Relaxed structures from a DFT study of these cases:
- MoO2Cl2 adsorbed on a full inhibitor layer of trimethylamine (bound by NMe3 → C3H8N* + ½ H2; 3.3 per nm²) on bare Mo(110)
- the reaction MoO2Cl2 → MoO2Cl* + Cl* at a full inhibitor layer of trimethylamine (bound by NMe3 → C3H8N* + ½ H2; 3.3 per nm²) on bare Mo(110)
- MoO2Cl2 adsorbed on a full inhibitor layer of trimethylamine (bound by NMe3 → C3H8N* + ½ H2; 3.3 per nm²), less one molecule per cell, on bare Mo(110)
- the reaction MoO2Cl2 → MoO2Cl* + Cl* at a full inhibitor layer of trimethylamine (bound by NMe3 → C3H8N* + ½ H2; 3.3 per nm²), less one molecule per cell, on bare Mo(110)

They can include metastable forms and reference structures, such as a clean host or a free molecule. Learned potentials proposed many of the starting structures, and made any amorphous part.

A slab (C15Cl2H40Mo89N5O2), relaxed in r2SCAN+rVV10 with the first 44 atoms held:
153
Lattice="12.9631 0 0 -6.1003 11.8623 0 0 0 25" pbc="T T F"
Mo 6.482 0 6
Mo 9.15 0.539 6
Mo 11.819 1.078 6
Mo 1.525 1.618 6
Mo 4.194 2.157 6
Mo 6.863 2.696 6
Mo 9.532 3.235 6
Mo -0.762 3.774 6
Mo 1.906 4.314 6
Mo 4.575 4.853 6
Mo 7.244 5.392 6
Mo -3.05 5.931 6
Mo -0.381 6.47 6
Mo 2.288 7.01 6
Mo 4.957 7.549 6
Mo 7.625 8.088 6
Mo -2.669 8.627 6
Mo 0 9.166 6
Mo 2.669 9.706 6
Mo 5.338 10.245 6
Mo -4.957 10.784 6
Mo -2.288 11.323 6
Mo 0 0 8.223
Mo 2.669 0.539 8.223
Mo 5.338 1.078 8.223
Mo 8.007 1.618 8.223
Mo 10.676 2.157 8.223
Mo 0.381 2.696 8.223
Mo 3.05 3.235 8.223
Mo 5.719 3.774 8.223
Mo 8.388 4.314 8.223
Mo -1.906 4.853 8.223
Mo 0.763 5.392 8.223
Mo 3.431 5.931 8.223
Mo 6.1 6.47 8.223
Mo 8.769 7.01 8.223
Mo -1.525 7.549 8.223
Mo 1.144 8.088 8.223
Mo 3.813 8.627 8.223
Mo 6.482 9.166 8.223
Mo -3.813 9.706 8.223
Mo -1.144 10.245 8.223
Mo 1.525 10.784 8.223
Mo 4.194 11.323 8.223
Mo 6.478 0.004 10.441
Mo 9.143 0.542 10.449
Mo 4.206 2.165 10.445
Mo 9.545 3.236 10.422
Mo 4.594 4.829 10.431
Mo -0.378 6.469 10.449
Mo 4.957 7.545 10.435
Mo 11.824 1.069 10.471
Mo 1.531 1.616 10.469
Mo 6.871 2.702 10.459
Mo -0.742 3.778 10.482
Mo 1.909 4.301 10.464
Mo 7.236 5.396 10.472
Mo -3.049 5.937 10.484
Mo 2.29 7.017 10.457
Mo 7.636 8.09 10.482
Mo -2.673 8.628 10.468
Mo -0.021 9.191 10.451
Mo 2.685 9.732 10.472
Mo 5.34 10.226 10.465
Mo -4.967 10.788 10.455
Mo -2.297 11.324 10.467
Mo 8.026 1.633 12.533
Mo 1.106 8.114 12.517
Mo 2.641 0.512 12.562
Mo 5.39 1.071 12.576
Mo 10.648 2.19 12.565
Mo 3.028 3.247 12.615
Mo 8.365 4.34 12.601
Mo -1.983 4.793 12.566
Mo 3.412 5.944 12.61
Mo 6.106 6.459 12.577
Mo 6.462 9.146 12.585
Mo -3.749 9.692 12.604
Mo -6.088 11.855 12.602
Mo 0.363 2.713 12.744
Mo 5.691 3.742 12.722
Mo 8.846 7.066 12.746
Mo -1.456 7.487 12.678
Mo 3.895 8.59 12.733
Mo -1.124 10.308 12.695
Mo 1.566 10.816 12.656
Mo 4.213 11.407 12.712
Mo 0.778 5.381 12.767
O 2.246 9.17 13.926
O 0.202 6.972 14.029
C 1.451 3.692 14.401
C 6.783 4.851 14.381
C -3.128 8.149 14.424
C -0.151 11.437 14.394
Mo 2.31 7.19 14.54
C 5.81 11.115 14.556
H 5.691 0.63 14.667
H 11.326 1.74 14.733
H 2.501 3.455 14.72
H 7.859 4.702 14.664
H -3.39 9.197 14.711
H 1.342 4.741 14.753
H 6.511 5.845 14.784
H -2.093 8.012 14.787
H 0.886 11.311 14.779
N 4.467 11.645 14.927
N 5.964 3.799 15.014
H 5.9 10.105 14.966
H 6.605 11.73 15.014
H 7.551 2.432 15.125
N 0.484 2.861 15.131
N 8.935 7.201 15.102
N -1.066 10.514 15.085
H 3.55 0.115 15.208
Cl 4.583 7.812 15.242
H -0.812 4.492 15.277
H 4.32 5.06 15.346
H -2.528 5.757 15.288
H 1.785 1.248 15.392
C 10.637 1.168 15.375
H 9.643 1.617 15.361
H 7.443 8.642 15.352
H 0.409 9.05 15.403
H 3.552 9.889 15.668
C 6.769 2.842 15.771
C -0.41 3.716 15.93
C 4.912 4.327 15.886
C 9.679 6.233 15.912
C 7.947 7.878 15.944
C -2.082 11.231 15.855
C 1.141 1.884 16.002
C -0.351 9.584 15.965
C 3.742 10.907 15.97
H 6.13 2.033 16.126
H 2.789 11.413 16.141
H 4.263 3.505 16.193
H -2.846 10.538 16.211
H -1.232 3.134 16.339
H 8.999 5.468 16.29
H 7.205 7.167 16.304
H 11.038 1.208 16.399
H -1.05 8.86 16.386
H 0.392 1.262 16.492
H 7.232 3.335 16.639
H 0.147 4.193 16.742
Cl 2.01 6.137 16.675
H -1.625 11.732 16.721
H 1.735 2.396 16.771
H 5.345 4.798 16.78
H -2.799 6.732 16.763
H 8.441 8.349 16.807
H 0.126 10.129 16.792
H 4.324 10.913 16.902

A slab (C15Cl2H40Mo89N5O2), relaxed in r2SCAN+rVV10 with the first 44 atoms held:
153
Lattice="12.9631 0 0 -6.1003 11.8623 0 0 0 25" pbc="T T F"
Mo 6.482 0 6
Mo 9.15 0.539 6
Mo 11.819 1.078 6
Mo 1.525 1.618 6
Mo 4.194 2.157 6
Mo 6.863 2.696 6
Mo 9.532 3.235 6
Mo -0.762 3.774 6
Mo 1.906 4.314 6
Mo 4.575 4.853 6
Mo 7.244 5.392 6
Mo -3.05 5.931 6
Mo -0.381 6.47 6
Mo 2.288 7.01 6
Mo 4.957 7.549 6
Mo 7.625 8.088 6
Mo -2.669 8.627 6
Mo 0 9.166 6
Mo 2.669 9.706 6
Mo 5.338 10.245 6
Mo -4.957 10.784 6
Mo -2.288 11.323 6
Mo 0 0 8.223
Mo 2.669 0.539 8.223
Mo 5.338 1.078 8.223
Mo 8.007 1.618 8.223
Mo 10.676 2.157 8.223
Mo 0.381 2.696 8.223
Mo 3.05 3.235 8.223
Mo 5.719 3.774 8.223
Mo 8.388 4.314 8.223
Mo -1.906 4.853 8.223
Mo 0.763 5.392 8.223
Mo 3.431 5.931 8.223
Mo 6.1 6.47 8.223
Mo 8.769 7.01 8.223
Mo -1.525 7.549 8.223
Mo 1.144 8.088 8.223
Mo 3.813 8.627 8.223
Mo 6.482 9.166 8.223
Mo -3.813 9.706 8.223
Mo -1.144 10.245 8.223
Mo 1.525 10.784 8.223
Mo 4.194 11.323 8.223
Mo 9.149 0.53 10.444
Mo 4.206 2.169 10.432
Mo 9.552 3.231 10.426
Mo 4.597 4.832 10.442
Mo 7.252 5.386 10.45
Mo -0.38 6.481 10.443
Mo -0.043 9.194 10.432
Mo 2.67 9.722 10.441
Mo -4.972 10.789 10.446
Mo 0.375 11.859 10.436
Mo 11.817 1.072 10.474
Mo 1.526 1.629 10.463
Mo 6.87 2.704 10.455
Mo -0.741 3.777 10.478
Mo 1.917 4.316 10.468
Mo -3.047 5.937 10.474
Mo 2.288 7.008 10.452
Mo 4.954 7.542 10.495
Mo 7.623 8.086 10.499
Mo -2.681 8.633 10.463
Mo 5.328 10.222 10.495
Mo -2.305 11.328 10.461
Mo 8.038 1.647 12.52
Mo 1.152 8.159 12.528
Mo 2.64 0.514 12.552
Mo 5.375 1.08 12.556
Mo 10.664 2.181 12.557
Mo 3.042 3.221 12.592
Mo 8.384 4.35 12.587
Mo -1.976 4.794 12.568
Mo 6.1 6.449 12.598
Mo -3.776 9.693 12.604
Mo 1.53 10.829 12.605
Mo -6.089 11.853 12.593
Mo 0.366 2.729 12.742
Mo 5.761 3.73 12.726
Mo 0.735 5.423 12.725
Mo 3.469 5.859 12.663
Mo 8.853 7.055 12.737
Mo -1.475 7.502 12.654
Mo 6.5 9.225 12.662
Mo -1.138 10.307 12.688
Mo 4.099 11.307 12.72
Mo 3.735 8.579 12.768
O 0.178 7.078 14.046
C -0.149 11.448 14.343
C 1.467 3.737 14.392
C -3.07 8.113 14.417
C 6.886 4.663 14.469
Cl 5.46 7.946 14.537
H 5.73 0.662 14.586
Mo 2.156 7.191 14.628
C 6.022 11.161 14.574
H 2.529 3.523 14.692
H 7.986 4.572 14.675
H 1.357 4.789 14.741
O 3.404 5.836 14.656
H -3.338 9.158 14.706
H 0.877 11.276 14.748
H 11.221 1.736 14.78
H -2.023 8.001 14.755
H 7.844 2.245 14.92
N 4.619 11.55 14.907
H 12.819 0.07 14.954
H 6.582 5.595 14.955
N -1.132 10.603 15.043
H 3.604 0.318 15.08
N 0.533 2.895 15.148
N 6.176 3.518 15.057
H -2.499 5.646 15.119
N 9.031 7.166 15.143
H 6.268 10.247 15.113
H -0.813 4.48 15.293
C 10.658 1.048 15.433
H 1.865 1.311 15.405
H 0.235 9.08 15.436
H 9.622 1.367 15.515
H 7.693 8.694 15.65
H 3.936 9.653 15.552
C 7.103 2.567 15.663
H 4.522 4.668 15.666
C -3.147 6.146 15.841
C -2.137 11.394 15.751
C 3.979 10.676 15.903
H 6.563 1.699 16.039
C 1.226 1.945 16.019
C -0.359 3.739 15.952
C -0.494 9.676 15.973
H -2.977 10.764 16.048
C 5.166 3.883 16.054
C 8.184 7.849 16.124
H 2.954 11.013 16.065
H 4.563 2.998 16.275
H 9.148 5.408 16.287
H 11.13 1.086 16.426
H -1.141 3.139 16.413
H -1.238 9.015 16.418
H 0.5 1.32 16.54
H 7.639 3.041 16.499
H 7.425 7.168 16.51
H -2.532 6.6 16.632
H -1.7 11.857 16.649
H 0.21 4.257 16.736
H 1.835 2.478 16.762
H 0.02 10.22 16.777
Cl 2.143 7.912 16.896
H 4.532 10.72 16.852
H 5.65 4.224 16.981
H -4.164 8.21 16.962

A slab (C15Cl2H40Mo89N5O2), relaxed in r2SCAN+rVV10 with the first 44 atoms held:
153
Lattice="12.9631 0 0 -6.1003 11.8623 0 0 0 25" pbc="T T F"
Mo 6.482 0 6
Mo 9.15 0.539 6
Mo 11.819 1.078 6
Mo 1.525 1.618 6
Mo 4.194 2.157 6
Mo 6.863 2.696 6
Mo 9.532 3.235 6
Mo -0.762 3.774 6
Mo 1.906 4.314 6
Mo 4.575 4.853 6
Mo 7.244 5.392 6
Mo -3.05 5.931 6
Mo -0.381 6.47 6
Mo 2.288 7.01 6
Mo 4.957 7.549 6
Mo 7.625 8.088 6
Mo -2.669 8.627 6
Mo 0 9.166 6
Mo 2.669 9.706 6
Mo 5.338 10.245 6
Mo -4.957 10.784 6
Mo -2.288 11.323 6
Mo 0 0 8.223
Mo 2.669 0.539 8.223
Mo 5.338 1.078 8.223
Mo 8.007 1.618 8.223
Mo 10.676 2.157 8.223
Mo 0.381 2.696 8.223
Mo 3.05 3.235 8.223
Mo 5.719 3.774 8.223
Mo 8.388 4.314 8.223
Mo -1.906 4.853 8.223
Mo 0.763 5.392 8.223
Mo 3.431 5.931 8.223
Mo 6.1 6.47 8.223
Mo 8.769 7.01 8.223
Mo -1.525 7.549 8.223
Mo 1.144 8.088 8.223
Mo 3.813 8.627 8.223
Mo 6.482 9.166 8.223
Mo -3.813 9.706 8.223
Mo -1.144 10.245 8.223
Mo 1.525 10.784 8.223
Mo 4.194 11.323 8.223
Mo 9.149 0.53 10.444
Mo 4.206 2.169 10.432
Mo 9.552 3.231 10.426
Mo 4.598 4.832 10.441
Mo -0.381 6.479 10.441
Mo -0.043 9.193 10.431
Mo 2.671 9.724 10.442
Mo -4.971 10.789 10.445
Mo 0.375 11.859 10.437
Mo 11.817 1.072 10.474
Mo 1.527 1.628 10.462
Mo 6.871 2.704 10.455
Mo -0.741 3.777 10.477
Mo 1.918 4.315 10.468
Mo 7.251 5.386 10.45
Mo -3.047 5.936 10.474
Mo 2.289 7.008 10.454
Mo 4.954 7.543 10.494
Mo 7.624 8.085 10.498
Mo -2.681 8.633 10.463
Mo 5.33 10.22 10.495
Mo -2.304 11.328 10.461
Mo 8.037 1.645 12.521
Mo 1.149 8.159 12.527
Mo 2.638 0.515 12.551
Mo 5.377 1.081 12.556
Mo 10.663 2.184 12.557
Mo 3.042 3.222 12.593
Mo 8.382 4.349 12.588
Mo -1.975 4.796 12.567
Mo 6.097 6.449 12.599
Mo -3.78 9.693 12.603
Mo 1.529 10.827 12.605
Mo -6.092 11.857 12.59
Mo 0.363 2.731 12.742
Mo 5.76 3.729 12.728
Mo 0.731 5.43 12.725
Mo 3.474 5.858 12.662
Mo 8.853 7.056 12.736
Mo -1.477 7.503 12.655
Mo 6.499 9.224 12.663
Mo -1.14 10.308 12.687
Mo 4.104 11.312 12.72
Mo 3.733 8.577 12.769
O 0.176 7.083 14.051
C -0.152 11.449 14.343
C 1.467 3.737 14.391
C -3.07 8.11 14.419
C 6.888 4.667 14.468
Cl 5.455 7.95 14.541
H 5.733 0.665 14.583
Mo 2.155 7.202 14.626
C 6 11.169 14.57
H 2.527 3.517 14.693
H 7.988 4.57 14.676
H 1.36 4.789 14.736
O 3.395 5.841 14.655
H -3.337 9.155 14.707
H 11.216 1.745 14.783
H -2.023 7.998 14.758
H 0.871 11.273 14.753
H 12.801 0.079 14.939
H 7.828 2.237 14.923
N 4.6 11.562 14.91
H 6.589 5.601 14.954
N -1.143 10.613 15.042
H 3.61 0.344 15.071
N 0.527 2.902 15.146
N 6.173 3.526 15.058
H -2.511 5.637 15.122
N 9.028 7.166 15.145
H 6.247 10.255 15.109
H -0.805 4.498 15.293
C 10.646 1.062 15.434
H 1.834 1.296 15.398
H 0.188 9.06 15.447
H 9.611 1.387 15.511
H 7.692 8.697 15.649
H 3.924 9.666 15.56
C 7.093 2.571 15.667
H 4.526 4.687 15.665
C -2.146 11.414 15.743
C -3.153 6.145 15.844
C 3.96 10.69 15.908
C 1.209 1.941 16.014
C -0.358 3.752 15.952
C -0.519 9.684 15.98
H -2.995 10.793 16.032
H 6.546 1.71 16.051
C 5.165 3.899 16.055
C 8.183 7.852 16.125
H 2.933 11.023 16.063
H 4.557 3.018 16.278
H 9.139 5.414 16.295
H 11.114 1.099 16.43
H -1.147 3.159 16.411
H -1.277 9.049 16.44
H 0.476 1.329 16.541
H 7.636 3.045 16.499
H 7.423 7.172 16.512
H 4.39 0.01 16.644
H -2.532 6.597 16.631
H 0.215 4.264 16.736
H 1.831 2.466 16.754
H 0.013 10.225 16.772
Cl 2.124 7.905 16.898
H 4.508 10.741 16.859
H 5.652 4.239 16.981
H -4.165 8.213 16.962

A slab (C12Cl2H32Mo89N4O2), relaxed in r2SCAN+rVV10 with the first 44 atoms held:
141
Lattice="12.9631 0 0 -6.1003 11.8623 0 0 0 22.5" pbc="T T F"
Mo 6.482 0 6
Mo 9.15 0.539 6
Mo 11.819 1.078 6
Mo 1.525 1.618 6
Mo 4.194 2.157 6
Mo 6.863 2.696 6
Mo 9.532 3.235 6
Mo -0.762 3.774 6
Mo 1.906 4.314 6
Mo 4.575 4.853 6
Mo 7.244 5.392 6
Mo -3.05 5.931 6
Mo -0.381 6.47 6
Mo 2.288 7.01 6
Mo 4.957 7.549 6
Mo 7.625 8.088 6
Mo -2.669 8.627 6
Mo 0 9.166 6
Mo 2.669 9.706 6
Mo 5.338 10.245 6
Mo -4.957 10.784 6
Mo -2.288 11.323 6
Mo 0 0 8.223
Mo 2.669 0.539 8.223
Mo 5.338 1.078 8.223
Mo 8.007 1.618 8.223
Mo 10.676 2.157 8.223
Mo 0.381 2.696 8.223
Mo 3.05 3.235 8.223
Mo 5.719 3.774 8.223
Mo 8.388 4.314 8.223
Mo -1.906 4.853 8.223
Mo 0.763 5.392 8.223
Mo 3.431 5.931 8.223
Mo 6.1 6.47 8.223
Mo 8.769 7.01 8.223
Mo -1.525 7.549 8.223
Mo 1.144 8.088 8.223
Mo 3.813 8.627 8.223
Mo 6.482 9.166 8.223
Mo -3.813 9.706 8.223
Mo -1.144 10.245 8.223
Mo 1.525 10.784 8.223
Mo 4.194 11.323 8.223
Mo 9.141 0.546 10.446
Mo 4.207 2.167 10.443
Mo -0.729 3.75 10.444
Mo 4.953 7.557 10.44
Mo 7.601 8.106 10.427
Mo 0.008 9.187 10.449
Mo 2.691 9.717 10.449
Mo 11.809 1.066 10.48
Mo 1.533 1.609 10.463
Mo 6.869 2.721 10.478
Mo 9.54 3.233 10.468
Mo 1.903 4.306 10.464
Mo 4.588 4.853 10.466
Mo 7.241 5.396 10.476
Mo 9.901 5.922 10.463
Mo -0.378 6.477 10.455
Mo 2.286 7.002 10.453
Mo -2.669 8.652 10.468
Mo 5.332 10.261 10.469
Mo -4.968 10.786 10.46
Mo -2.295 11.323 10.471
Mo 0.374 11.858 10.452
Mo 7.986 1.608 12.539
Mo -1.873 4.808 12.523
Mo 2.667 0.498 12.568
Mo 5.358 1.04 12.594
Mo 3.041 3.259 12.583
Mo 3.424 5.967 12.551
Mo 6.122 6.465 12.628
Mo 8.752 7.076 12.622
Mo -1.407 7.528 12.624
Mo 1.226 8.113 12.562
Mo 3.796 8.602 12.58
Mo 6.425 9.166 12.576
Mo -3.751 9.707 12.625
Mo 1.534 10.803 12.615
Mo 6.867 11.837 12.617
Mo 10.595 2.195 12.659
Mo 0.383 2.663 12.698
Mo 5.693 3.763 12.732
Mo 0.781 5.406 12.712
Mo -1.12 10.198 12.739
Mo 4.155 11.328 12.708
Mo 8.414 4.37 12.796
O 10.079 3.778 14.035
O -1.011 6.037 14.02
C 1.518 3.747 14.379
C 6.619 4.905 14.425
C 6.109 10.69 14.448
C -0.016 11.295 14.4
Mo -3.005 5.906 14.509
H 5.813 0.465 14.724
H 2.565 3.474 14.669
H 6.337 9.612 14.676
H 7.642 4.729 14.824
H 1.383 4.771 14.803
H 6.394 5.944 14.779
H 1.028 11.138 14.77
Cl -3.837 8.306 14.907
N 4.687 10.928 14.88
N 0.581 2.804 15.02
N 5.706 3.926 15.033
H 4.234 8.861 14.988
N -0.947 10.329 15.016
H 6.796 11.223 15.127
H 11.154 1.091 15.245
H 1.982 1.25 15.159
H 4.146 5.319 15.247
H 0.533 8.847 15.173
H 7.23 2.504 15.285
H -2.396 11.802 15.307
H -0.81 4.339 15.368
C 4.122 9.775 15.591
C 10.678 0.247 15.745
C 1.269 1.772 15.8
C 4.667 4.567 15.845
C -0.283 9.261 15.772
H 3.062 9.942 15.78
H 9.626 0.487 15.902
C 6.407 2.936 15.861
C -0.379 3.497 15.894
C -1.938 10.989 15.872
H -1.004 8.471 15.982
H 5.704 2.146 16.132
H 0.538 1.058 16.177
H -1.18 2.822 16.186
H 3.954 3.812 16.179
H -2.705 10.275 16.163
H 4.657 9.613 16.538
H 11.166 0.061 16.713
H 1.795 2.225 16.653
H 5.12 5.047 16.722
Cl 9.168 5.402 16.708
H 0.118 9.655 16.716
H 6.81 3.406 16.765
H 0.135 3.86 16.794
H -1.448 11.392 16.77

A slab (C12Cl2H32Mo89N4O2), relaxed in r2SCAN+rVV10 with the first 44 atoms held:
141
Lattice="12.9631 0 0 -6.1003 11.8623 0 0 0 22.5" pbc="T T F"
Mo 6.482 0 6
Mo 9.15 0.539 6
Mo 11.819 1.078 6
Mo 1.525 1.618 6
Mo 4.194 2.157 6
Mo 6.863 2.696 6
Mo 9.532 3.235 6
Mo -0.762 3.774 6
Mo 1.906 4.314 6
Mo 4.575 4.853 6
Mo 7.244 5.392 6
Mo -3.05 5.931 6
Mo -0.381 6.47 6
Mo 2.288 7.01 6
Mo 4.957 7.549 6
Mo 7.625 8.088 6
Mo -2.669 8.627 6
Mo 0 9.166 6
Mo 2.669 9.706 6
Mo 5.338 10.245 6
Mo -4.957 10.784 6
Mo -2.288 11.323 6
Mo 0 0 8.223
Mo 2.669 0.539 8.223
Mo 5.338 1.078 8.223
Mo 8.007 1.618 8.223
Mo 10.676 2.157 8.223
Mo 0.381 2.696 8.223
Mo 3.05 3.235 8.223
Mo 5.719 3.774 8.223
Mo 8.388 4.314 8.223
Mo -1.906 4.853 8.223
Mo 0.763 5.392 8.223
Mo 3.431 5.931 8.223
Mo 6.1 6.47 8.223
Mo 8.769 7.01 8.223
Mo -1.525 7.549 8.223
Mo 1.144 8.088 8.223
Mo 3.813 8.627 8.223
Mo 6.482 9.166 8.223
Mo -3.813 9.706 8.223
Mo -1.144 10.245 8.223
Mo 1.525 10.784 8.223
Mo 4.194 11.323 8.223
Mo 9.141 0.552 10.44
Mo 4.218 2.168 10.443
Mo 4.956 7.565 10.442
Mo 7.612 8.109 10.416
Mo -4.962 10.794 10.444
Mo 6.489 0.004 10.455
Mo 11.814 1.072 10.478
Mo 1.536 1.62 10.465
Mo 6.873 2.728 10.474
Mo 9.535 3.239 10.456
Mo -0.728 3.755 10.464
Mo 1.906 4.306 10.459
Mo 4.59 4.857 10.463
Mo 7.229 5.394 10.46
Mo 9.918 5.918 10.482
Mo -0.389 6.448 10.473
Mo 2.282 7.004 10.452
Mo -2.665 8.647 10.468
Mo -0.005 9.174 10.468
Mo 2.69 9.724 10.453
Mo 5.337 10.264 10.464
Mo -2.291 11.329 10.472
Mo 3.404 5.998 12.544
Mo 2.686 0.485 12.554
Mo 5.366 1.09 12.61
Mo 7.997 1.638 12.552
Mo 10.629 2.154 12.586
Mo 3.042 3.286 12.575
Mo -1.89 4.757 12.586
Mo 6.135 6.496 12.627
Mo 8.722 7.042 12.585
Mo 1.197 8.133 12.551
Mo 3.813 8.624 12.584
Mo 6.461 9.162 12.591
Mo -3.724 9.684 12.642
Mo 1.557 10.845 12.63
Mo -6.047 11.81 12.614
Mo 0.413 2.67 12.699
Mo 5.67 3.777 12.733
Mo 0.767 5.459 12.717
Mo -1.46 7.576 12.72
Mo -1.047 10.277 12.703
Mo 4.174 11.289 12.709
Mo 8.393 4.406 12.8
O -0.928 5.963 14.01
O -3.104 8.181 13.981
C 1.578 3.732 14.372
C 6.581 4.96 14.446
Mo -2.979 6.116 14.492
C 6.177 10.671 14.462
C -0.068 11.29 14.457
H 2.645 3.504 14.64
H 6.314 6.011 14.739
H 6.404 9.594 14.699
H 5.715 0.426 14.825
Cl 9.875 3.57 14.811
H 1.426 4.757 14.78
H 0.974 11.145 14.823
H 7.56 4.836 14.93
N 4.756 10.926 14.883
N 5.622 4.008 15.031
H 4.272 8.868 15
N -0.966 10.24 14.976
H 2.095 1.232 15.061
N 0.693 2.788 15.074
H 0.601 8.849 15.147
H 6.862 11.205 15.139
H 4.091 5.44 15.222
H 11.283 1.078 15.257
H 7.076 2.518 15.304
H -2.542 11.577 15.261
H -0.63 4.338 15.584
C 4.175 9.785 15.6
C 10.769 0.25 15.746
C -0.273 9.181 15.716
C 1.431 1.732 15.769
C 4.604 4.694 15.835
H 3.118 9.97 15.79
C -2.077 10.743 15.787
H 9.722 0.523 15.885
C 6.28 3.001 15.873
H -0.951 8.336 15.853
H -2.812 9.948 15.916
C -0.146 3.489 16.055
H 0.728 1.006 16.176
H 5.542 2.25 16.161
H 3.88 3.967 16.203
H -0.903 2.813 16.45
Cl 8.822 6.42 16.543
H 4.709 9.62 16.547
H 2.024 2.154 16.594
H 11.233 0.046 16.722
H 5.08 5.192 16.69
H 0.049 9.551 16.699
H 6.705 3.469 16.771
H -1.714 11.079 16.769
H 0.48 3.847 16.884

A slab (C12Cl2H32Mo89N4O2), relaxed in r2SCAN+rVV10 with the first 44 atoms held:
141
Lattice="12.9631 0 0 -6.1003 11.8623 0 0 0 22.5" pbc="T T F"
Mo 6.482 0 6
Mo 9.15 0.539 6
Mo 11.819 1.078 6
Mo 1.525 1.618 6
Mo 4.194 2.157 6
Mo 6.863 2.696 6
Mo 9.532 3.235 6
Mo -0.762 3.774 6
Mo 1.906 4.314 6
Mo 4.575 4.853 6
Mo 7.244 5.392 6
Mo -3.05 5.931 6
Mo -0.381 6.47 6
Mo 2.288 7.01 6
Mo 4.957 7.549 6
Mo 7.625 8.088 6
Mo -2.669 8.627 6
Mo 0 9.166 6
Mo 2.669 9.706 6
Mo 5.338 10.245 6
Mo -4.957 10.784 6
Mo -2.288 11.323 6
Mo 0 0 8.223
Mo 2.669 0.539 8.223
Mo 5.338 1.078 8.223
Mo 8.007 1.618 8.223
Mo 10.676 2.157 8.223
Mo 0.381 2.696 8.223
Mo 3.05 3.235 8.223
Mo 5.719 3.774 8.223
Mo 8.388 4.314 8.223
Mo -1.906 4.853 8.223
Mo 0.763 5.392 8.223
Mo 3.431 5.931 8.223
Mo 6.1 6.47 8.223
Mo 8.769 7.01 8.223
Mo -1.525 7.549 8.223
Mo 1.144 8.088 8.223
Mo 3.813 8.627 8.223
Mo 6.482 9.166 8.223
Mo -3.813 9.706 8.223
Mo -1.144 10.245 8.223
Mo 1.525 10.784 8.223
Mo 4.194 11.323 8.223
Mo 6.484 0 10.445
Mo 9.14 0.547 10.424
Mo 4.215 2.174 10.44
Mo -0.74 3.762 10.441
Mo -0.385 6.459 10.449
Mo 4.952 7.558 10.445
Mo 7.621 8.102 10.429
Mo -4.964 10.795 10.445
Mo 11.808 1.081 10.493
Mo 1.532 1.618 10.469
Mo 6.876 2.724 10.468
Mo 9.542 3.249 10.481
Mo 1.892 4.302 10.462
Mo 4.581 4.853 10.465
Mo 7.227 5.379 10.46
Mo -3.049 5.927 10.479
Mo 2.274 7.006 10.452
Mo -2.663 8.651 10.48
Mo 0 9.175 10.471
Mo 2.689 9.715 10.462
Mo 5.337 10.249 10.469
Mo -2.293 11.329 10.473
Mo 2.67 0.49 12.564
Mo 5.366 1.082 12.591
Mo 8.049 1.647 12.553
Mo 10.659 2.103 12.567
Mo 3.037 3.274 12.58
Mo -1.889 4.861 12.64
Mo 0.763 5.385 12.641
Mo 3.442 5.968 12.55
Mo 6.131 6.467 12.616
Mo 8.713 7.04 12.556
Mo 1.116 8.056 12.587
Mo 3.773 8.588 12.581
Mo 6.466 9.153 12.577
Mo -3.724 9.692 12.648
Mo 1.553 10.84 12.602
Mo -6.054 11.796 12.617
Mo 0.375 2.654 12.718
Mo 5.712 3.776 12.744
Mo -1.466 7.562 12.718
Mo -1.049 10.311 12.71
Mo 4.176 11.284 12.707
Mo 8.423 4.322 12.793
O -3.09 8.18 13.95
O 9.822 4.423 14.321
C 1.46 3.786 14.371
C 6.645 4.941 14.441
C 6.121 10.63 14.449
C -0.048 11.404 14.391
H 2.538 3.627 14.636
H 5.738 0.557 14.733
H 6.384 5.994 14.728
Mo -2.792 6.292 14.678
H 6.412 9.577 14.714
H 1.013 11.294 14.732
H 1.203 4.777 14.813
H 7.621 4.816 14.926
H 4.308 8.727 14.884
N 4.687 10.815 14.856
N 0.662 2.714 14.997
N 5.682 3.997 15.031
N -0.89 10.361 14.994
H 2.336 1.459 15.106
H 6.771 11.224 15.111
H 4.146 5.427 15.199
H 0.712 9.014 15.179
H -2.532 11.627 15.242
H 11.026 0.986 15.268
H 7.164 2.541 15.334
H -1.029 3.904 15.344
C 4.144 9.62 15.513
C 1.499 1.767 15.738
H 3.077 9.746 15.687
C 10.615 0.101 15.754
C 4.648 4.677 15.818
C -0.103 9.414 15.79
C -2.004 10.859 15.807
H 9.551 0.267 15.926
C 6.344 3.004 15.888
C -0.379 3.23 15.891
H 0.912 0.892 16.014
H -2.688 10.034 16.013
H -0.734 8.592 16.112
H 5.618 2.238 16.168
H 3.916 3.946 16.164
H -0.963 2.4 16.281
Cl 8.386 6.929 16.287
Cl -1.298 6.328 16.52
H 4.669 9.433 16.46
H 1.887 2.24 16.651
H 0.075 3.773 16.728
H 5.104 5.173 16.685
H 0.315 9.925 16.669
H 5.025 11.785 16.711
H 6.74 3.485 16.791
H -1.633 11.277 16.753
